Relaxed structures: P-3m1 Nd2O3(0001) on Pbam Ca2SnO4(010)

3 cells of Nd2O3(0001) on 2 of Ca2SnO4(010), with [01-10] along [001]; the film is strained by −0.2% and −1.8% in the plane and +1.5% along its normal. The learned potential PET-MAD placed the film on the substrate, for up to three pairs of terminations. DFT then relaxed up to 6 Å on each side of the interface, with the rest of the substrate held and the rest of the film rigid, and the same atoms of each slab alone.

The interface (16 Ca, 24 Nd, 68 O and 8 Sn atoms), relaxed in r2SCAN+rVV10:
116
Lattice="-6.5358 0 0 -3.2679 -5.7479 0 0 0 56" pbc="T T F"
O -8.17 -5.042 6.661
O -4.902 -5.042 6.661
Ca -6.535 -3.573 6.663
Ca -3.267 -3.573 6.663
O -4.902 -2.159 7.64
O -1.634 -2.159 7.64
Ca -6.535 -0.454 7.789
Ca -3.267 -0.454 7.789
O -6.537 -4.192 9.109
O -3.269 -4.192 9.109
Sn -8.17 -2.888 9.545
Sn -4.902 -2.888 9.545
O -6.536 -1.583 10.019
O -3.268 -1.583 10.019
Ca -6.536 -5.345 11.302
Ca -3.268 -5.345 11.302
O -8.17 -3.66 11.414
O -4.902 -3.66 11.414
O -4.902 -0.786 12.513
O -1.634 -0.786 12.513
Ca -6.536 -2.471 12.625
Ca -3.268 -2.471 12.625
O -6.536 -4.443 13.908
O -3.268 -4.443 13.908
Sn -4.902 0 14.383
Sn -1.634 0 14.383
O -6.536 -1.305 14.859
O -3.268 -1.305 14.859
Ca -6.536 -3.277 16.142
Ca -3.268 -3.277 16.142
O -8.17 -4.962 16.254
O -4.902 -4.962 16.254
O -4.902 -2.088 17.353
O -1.634 -2.088 17.353
Ca -6.536 -0.403 17.465
Ca -3.268 -0.403 17.465
O -6.536 -4.179 18.748
O -3.268 -4.179 18.748
Sn -4.902 -2.874 19.224
Sn -1.634 -2.874 19.224
O -6.537 -1.566 19.668
O -3.268 -1.576 19.69
Ca -6.535 -5.35 20.93
Ca -3.277 -5.354 20.947
O -8.155 -3.662 21.103
O -4.921 -3.663 21.087
O -4.916 -0.74 22.125
O -1.623 -0.851 22.164
Ca -3.3 -2.48 22.285
Ca -6.499 -2.492 22.387
O -3.346 -4.476 23.491
O -6.466 -4.479 23.627
Sn -8.177 -5.621 23.962
Sn -1.624 -0.039 23.992
O -3.396 -1.346 24.381
O -6.425 -1.207 24.57
O -8.328 -4.572 25.829
O -1.798 -0.138 26.027
Nd -2.862 -2.432 26.367
Nd -6.303 -4.288 27.008
Nd -6.22 -0.559 26.981
O -4.935 -2.464 27.16
O -7.668 -2.38 28.04
O -3.934 -4.688 28.441
O -3.983 -0.163 28.37
Nd -5.035 -2.467 29.767
Nd -1.878 -0.517 29.837
Nd -8.446 -4.396 29.868
O -6.187 -4.292 30.461
O -2.945 -2.448 30.513
O -6.179 -0.632 30.484
O -8.394 -4.381 32.25
O -5.126 -2.465 32.25
O -1.858 -0.549 32.25
Nd -6.197 -4.38 32.912
Nd -2.929 -2.464 32.912
Nd -6.197 -0.548 32.912
O -4.028 -4.383 34.42
O -7.296 -2.467 34.42
O -4.028 -0.551 34.42
Nd -8.394 -4.38 35.926
Nd -5.126 -2.464 35.926
Nd -1.858 -0.548 35.926
O -6.199 -4.38 36.589
O -2.931 -2.465 36.589
O -6.199 -0.548 36.589
O -8.394 -4.381 38.324
O -5.126 -2.465 38.324
O -1.858 -0.549 38.324
Nd -6.197 -4.38 38.986
Nd -2.929 -2.464 38.986
Nd -6.197 -0.548 38.986
O -4.028 -4.383 40.494
O -7.296 -2.467 40.494
O -4.028 -0.551 40.494
Nd -8.394 -4.38 42
Nd -5.126 -2.464 42
Nd -1.858 -0.548 42
O -6.199 -4.38 42.663
O -2.931 -2.465 42.663
O -6.199 -0.548 42.663
O -8.399 -4.38 44.469
O -5.131 -2.464 44.469
O -1.863 -0.548 44.469
Nd -6.205 -4.381 45.183
Nd -2.937 -2.465 45.183
Nd -6.205 -0.549 45.183
O -4.039 -4.378 46.735
O -7.307 -2.462 46.735
O -4.039 -0.545 46.735
Nd -8.428 -4.38 48.317
Nd -5.16 -2.464 48.317
Nd -1.892 -0.548 48.317
O -6.233 -4.381 49.021
O -2.965 -2.465 49.021
O -6.233 -0.549 49.021

The strained slab of P-3m1 Nd2O3(0001) alone (24 Nd and 36 O atoms), relaxed in r2SCAN+rVV10:
60
Lattice="-6.5358 0 0 -3.2679 -5.7479 0 0 0 38.4" pbc="T T F"
O -8.402 -4.499 7.881
O -5.134 -2.583 7.883
O -1.866 -0.667 7.881
Nd -6.206 -4.499 8.549
Nd -2.938 -2.583 8.549
Nd -6.206 -0.666 8.549
O -4.061 -4.5 10.075
O -7.33 -2.583 10.075
O -4.061 -0.666 10.075
Nd -8.44 -4.5 11.577
Nd -5.172 -2.584 11.577
Nd -1.904 -0.668 11.577
O -6.244 -4.499 12.245
O -2.977 -2.583 12.244
O -6.244 -0.668 12.245
O -8.448 -4.5 13.995
O -5.18 -2.584 13.995
O -1.912 -0.668 13.995
Nd -6.251 -4.499 14.656
Nd -2.983 -2.583 14.656
Nd -6.251 -0.667 14.656
O -4.082 -4.502 16.164
O -7.35 -2.586 16.164
O -4.082 -0.67 16.164
Nd -8.448 -4.499 17.671
Nd -5.18 -2.583 17.671
Nd -1.913 -0.667 17.671
O -6.253 -4.5 18.334
O -2.985 -2.583 18.334
O -6.253 -0.667 18.334
O -8.448 -4.5 20.069
O -5.18 -2.584 20.069
O -1.912 -0.668 20.069
Nd -6.251 -4.499 20.731
Nd -2.983 -2.583 20.731
Nd -6.251 -0.667 20.731
O -4.082 -4.502 22.238
O -7.35 -2.586 22.238
O -4.082 -0.67 22.238
Nd -8.448 -4.499 23.745
Nd -5.18 -2.583 23.745
Nd -1.913 -0.667 23.745
O -6.253 -4.5 24.408
O -2.985 -2.583 24.408
O -6.253 -0.667 24.408
O -8.453 -4.499 26.213
O -5.185 -2.583 26.213
O -1.917 -0.667 26.213
Nd -6.259 -4.5 26.927
Nd -2.991 -2.584 26.927
Nd -6.259 -0.668 26.927
O -4.093 -4.497 28.479
O -7.361 -2.58 28.479
O -4.093 -0.664 28.479
Nd -8.482 -4.499 30.062
Nd -5.214 -2.583 30.062
Nd -1.946 -0.667 30.062
O -6.287 -4.5 30.766
O -3.019 -2.584 30.766
O -6.287 -0.668 30.766

The interface (16 Ca, 24 Nd, 68 O and 8 Sn atoms), relaxed in r2SCAN+rVV10:
116
Lattice="-6.5358 0 0 -3.2679 -5.7479 0 0 0 57.6" pbc="T T F"
O -6.536 -4.664 7.291
O -3.268 -4.664 7.291
Sn -4.903 -0.036 7.902
Sn -1.635 -0.036 7.902
O -6.536 -1.327 8.27
O -3.268 -1.327 8.27
Ca -6.536 -3.281 9.472
Ca -3.268 -3.281 9.472
O -8.171 -4.953 9.727
O -4.904 -4.953 9.727
O -4.904 -2.093 10.739
O -1.636 -2.093 10.739
Ca -6.537 -0.406 10.924
Ca -3.269 -0.406 10.924
O -6.536 -4.179 12.171
O -3.268 -4.179 12.171
Sn -4.902 -2.874 12.612
Sn -1.634 -2.874 12.612
O -6.536 -1.569 13.088
O -3.268 -1.569 13.088
Ca -6.536 -5.345 14.371
Ca -3.268 -5.345 14.371
O -8.17 -3.66 14.483
O -4.902 -3.66 14.483
O -4.902 -0.786 15.582
O -1.634 -0.786 15.582
Ca -6.536 -2.471 15.694
Ca -3.268 -2.471 15.694
O -6.536 -4.443 16.977
O -3.268 -4.443 16.977
Sn -4.902 0 17.453
Sn -1.634 0 17.453
O -6.536 -1.305 17.928
O -3.268 -1.305 17.928
Ca -6.536 -3.277 19.211
Ca -3.268 -3.277 19.211
O -8.17 -4.962 19.323
O -4.902 -4.962 19.323
O -4.902 -2.084 20.422
O -1.635 -2.084 20.404
Ca -6.536 -0.402 20.518
Ca -3.268 -0.393 20.562
O -6.534 -4.16 21.809
O -3.271 -4.174 21.812
Sn -8.163 -2.879 22.261
Sn -4.911 -2.873 22.286
O -6.546 -1.561 22.756
O -3.261 -1.545 22.753
Ca -3.267 -5.37 24.015
O -8.173 -3.625 24.147
O -4.895 -3.629 24.173
Ca -6.558 -5.246 24.255
Ca -3.226 -2.299 25.047
O -4.898 -0.776 25.331
Ca -6.555 -2.302 25.377
O -1.637 -0.575 25.414
O -6.798 -4.404 26.879
O -3.485 -3.005 27.18
Nd -4.641 -5.027 27.553
O -6.67 -1.276 27.579
Nd -4.495 -0.81 27.652
Nd -7.925 -3.006 28.303
O -2.513 -0.873 29.203
O -8.838 -4.995 29.345
O -5.681 -3.231 29.531
Nd -6.722 -1.102 30.817
Nd -6.744 -4.974 30.873
Nd -3.637 -3.084 30.866
O -7.912 -2.996 31.37
O -4.555 -5.011 31.582
O -4.596 -1.151 31.553
O -6.801 -4.972 33.268
O -3.533 -3.056 33.268
O -6.801 -1.14 33.268
Nd -4.604 -4.971 33.93
Nd -7.872 -3.055 33.93
Nd -4.604 -1.139 33.93
O -8.97 -4.974 35.438
O -5.702 -3.058 35.438
O -2.434 -1.142 35.438
Nd -6.801 -4.971 36.945
Nd -3.533 -3.055 36.945
Nd -6.801 -1.139 36.945
O -4.606 -4.971 37.607
O -7.874 -3.056 37.607
O -4.606 -1.14 37.607
O -6.801 -4.972 39.343
O -3.533 -3.056 39.343
O -6.801 -1.14 39.343
Nd -4.604 -4.971 40.004
Nd -7.872 -3.055 40.004
Nd -4.604 -1.139 40.004
O -8.97 -4.974 41.512
O -5.702 -3.058 41.512
O -2.434 -1.142 41.512
Nd -6.801 -4.971 43.019
Nd -3.533 -3.055 43.019
Nd -6.801 -1.139 43.019
O -4.606 -4.971 43.681
O -7.874 -3.056 43.681
O -4.606 -1.14 43.681
O -6.806 -4.971 45.487
O -3.538 -3.055 45.487
O -6.806 -1.139 45.487
Nd -4.612 -4.972 46.201
Nd -7.88 -3.056 46.201
Nd -4.612 -1.14 46.201
O -8.981 -4.968 47.753
O -5.713 -3.053 47.753
O -2.445 -1.137 47.753
Nd -6.834 -4.971 49.335
Nd -3.566 -3.055 49.335
Nd -6.834 -1.139 49.335
O -4.64 -4.972 50.04
O -7.907 -3.056 50.04
O -4.64 -1.14 50.04

The interface (16 Ca, 24 Nd, 68 O and 8 Sn atoms), relaxed in r2SCAN+rVV10:
116
Lattice="-6.5358 0 0 -3.2679 -5.7479 0 0 0 57.6" pbc="T T F"
O -4.905 -1.869 7.141
O -1.637 -1.869 7.141
Ca -6.538 -0.511 7.378
Ca -3.27 -0.511 7.378
O -6.536 -4.233 8.447
O -3.268 -4.233 8.447
Sn -8.17 -2.897 8.877
Sn -4.902 -2.897 8.877
O -6.537 -1.609 9.457
O -3.268 -1.609 9.457
Ca -6.535 -5.338 10.698
Ca -3.267 -5.338 10.698
O -8.17 -3.673 10.759
O -4.902 -3.673 10.759
O -4.903 -0.788 11.876
O -1.635 -0.788 11.876
Ca -6.536 -2.471 11.972
Ca -3.268 -2.471 11.972
O -6.536 -4.443 13.255
O -3.268 -4.443 13.255
Sn -4.902 0 13.731
Sn -1.634 0 13.731
O -6.536 -1.305 14.206
O -3.268 -1.305 14.206
Ca -6.536 -3.277 15.489
Ca -3.268 -3.277 15.489
O -8.17 -4.962 15.601
O -4.902 -4.962 15.601
O -4.902 -2.088 16.7
O -1.634 -2.088 16.7
Ca -6.536 -0.403 16.812
Ca -3.268 -0.403 16.812
O -6.536 -4.179 18.096
O -3.268 -4.179 18.096
Sn -4.902 -2.874 18.571
Sn -1.634 -2.874 18.571
O -6.536 -1.569 19.046
O -3.268 -1.569 19.046
Ca -6.542 -5.34 20.338
Ca -3.264 -5.341 20.344
O -8.172 -3.656 20.433
O -4.902 -3.66 20.431
O -1.645 -0.804 21.526
Ca -6.527 -2.456 21.598
Ca -3.28 -2.461 21.602
O -4.894 -0.766 21.559
O -6.525 -4.469 22.882
O -3.287 -4.483 22.88
Sn -1.647 -0.054 23.401
Sn -8.162 -5.738 23.462
O -6.516 -1.335 23.796
O -3.294 -1.354 23.852
Ca -3.305 -3.376 24.938
Ca -6.49 -3.271 24.971
O -4.938 -4.934 25.213
O -8.145 -4.715 25.26
O -6.858 -2.074 26.929
O -3.668 -3.499 27.122
Nd -4.6 -5.696 27.437
Nd -8.045 -3.798 28.016
O -6.758 -5.714 28.065
Nd -4.807 -1.851 28.165
O -9.422 -5.661 29.188
O -5.867 -3.473 29.497
O -2.504 -2.2 29.488
Nd -6.895 -5.673 30.843
Nd -3.712 -3.776 30.924
Nd -7.018 -1.882 30.939
O -4.752 -1.785 31.515
O -4.8 -5.689 31.588
O -8.029 -3.857 31.585
O -6.971 -5.697 33.325
O -3.703 -3.781 33.325
O -6.971 -1.865 33.325
Nd -4.774 -5.697 33.987
Nd -8.042 -3.781 33.987
Nd -4.774 -1.865 33.987
O -9.141 -5.699 35.494
O -5.873 -3.783 35.494
O -2.605 -1.867 35.494
Nd -6.971 -5.696 37.001
Nd -3.704 -3.78 37.001
Nd -6.971 -1.864 37.001
O -4.776 -5.697 37.664
O -8.044 -3.781 37.664
O -4.776 -1.865 37.664
O -6.971 -5.697 39.399
O -3.703 -3.781 39.399
O -6.971 -1.865 39.399
Nd -4.774 -5.697 40.061
Nd -8.042 -3.781 40.061
Nd -4.774 -1.865 40.061
O -9.141 -5.699 41.569
O -5.873 -3.783 41.569
O -2.605 -1.867 41.569
Nd -6.971 -5.696 43.075
Nd -3.704 -3.78 43.075
Nd -6.971 -1.864 43.075
O -4.776 -5.697 43.738
O -8.044 -3.781 43.738
O -4.776 -1.865 43.738
O -6.976 -5.697 45.543
O -3.708 -3.781 45.543
O -6.976 -1.865 45.543
Nd -4.782 -5.698 46.257
Nd -8.05 -3.782 46.257
Nd -4.782 -1.866 46.257
O -9.152 -5.694 47.809
O -5.884 -3.778 47.809
O -2.616 -1.862 47.809
Nd -7.005 -5.697 49.392
Nd -3.737 -3.781 49.392
Nd -7.005 -1.865 49.392
O -4.81 -5.697 50.096
O -8.078 -3.781 50.096
O -4.81 -1.865 50.096
